Relaxed structures: ZrTaRu2

In ZrTaRu2, every Ta atom was replaced by V or Nb. Each began in the structure of ZrTaRu2, and the atoms and the lattice relaxed within its symmetry.

ZrTaRu2 (P4/mmm), relaxed in PBEsol (VASP):
{"group": "P4/mmm", "cell": {"a": 3.135, "c": 6.593}, "sites": [["Ru", "2h", 0.5, 0.5, 0.2646], ["Ta", "1b", 0, 0, 0.5], ["Zr", "1a", 0, 0, 0]]}

ZrVRu2 (P4/mmm), relaxed in PBEsol (VASP):
{"group": "P4/mmm", "cell": {"a": 3.018, "c": 6.597}, "sites": [["Ru", "2h", 0.5, 0.5, 0.2843], ["V", "1b", 0, 0, 0.5], ["Zr", "1a", 0, 0, 0]]}

ZrVRu2 (P4/mmm), relaxed in SCAN+rVV10 (VASP):
{"group": "P4/mmm", "cell": {"a": 3.003, "c": 6.709}, "sites": [["Ru", "2h", 0.5, 0.5, 0.2868], ["V", "1b", 0, 0, 0.5], ["Zr", "1a", 0, 0, 0]]}

ZrVRu2 (P4/mmm), relaxed in LDA (SIESTA):
{"group": "P4/mmm", "cell": {"a": 3.015, "c": 6.51}, "sites": [["Ru", "2h", 0.5, 0.5, 0.2831], ["V", "1b", 0, 0, 0.5], ["Zr", "1a", 0, 0, 0]]}

ZrNbRu2 (P4/mmm), relaxed in PBEsol (VASP):
{"group": "P4/mmm", "cell": {"a": 3.169, "c": 6.429}, "sites": [["Nb", "1b", 0, 0, 0.5], ["Ru", "2h", 0.5, 0.5, 0.258], ["Zr", "1a", 0, 0, 0]]}

ZrNbRu2 (P4/mmm), relaxed in SCAN+rVV10 (VASP):
{"group": "P4/mmm", "cell": {"a": 3.202, "c": 6.373}, "sites": [["Nb", "1b", 0, 0, 0.5], ["Ru", "2h", 0.5, 0.5, 0.2577], ["Zr", "1a", 0, 0, 0]]}

ZrNbRu2 (P4/mmm), relaxed in LDA (SIESTA):
{"group": "P4/mmm", "cell": {"a": 3.157, "c": 6.39}, "sites": [["Nb", "1b", 0, 0, 0.5], ["Ru", "2h", 0.5, 0.5, 0.2578], ["Zr", "1a", 0, 0, 0]]}

ZrVRu2 (P4/mmm), held on the lattice of ZrTaRu2, spin-polarized, relaxed in PBEsol (VASP):
{"group": "P4/mmm", "cell": {"a": 3.135, "c": 6.593}, "sites": [["Ru", "2h", 0.5, 0.5, 0.2833], ["V", "1b", 0, 0, 0.5], ["Zr", "1a", 0, 0, 0]]}

ZrVRu2 (P4/mmm), held on the lattice of ZrTaRu2, spin-polarized, relaxed in SCAN+rVV10 (VASP):
{"group": "P4/mmm", "cell": {"a": 3.135, "c": 6.637}, "sites": [["Ru", "2h", 0.5, 0.5, 0.2846], ["V", "1b", 0, 0, 0.5], ["Zr", "1a", 0, 0, 0]]}

ZrVRu2 (P4/mmm), held on the lattice of ZrTaRu2, spin-polarized, relaxed in LDA (SIESTA):
{"group": "P4/mmm", "cell": {"a": 3.12, "c": 6.539}, "sites": [["Ru", "2h", 0.5, 0.5, 0.2827], ["V", "1b", 0, 0, 0.5], ["Zr", "1a", 0, 0, 0]]}
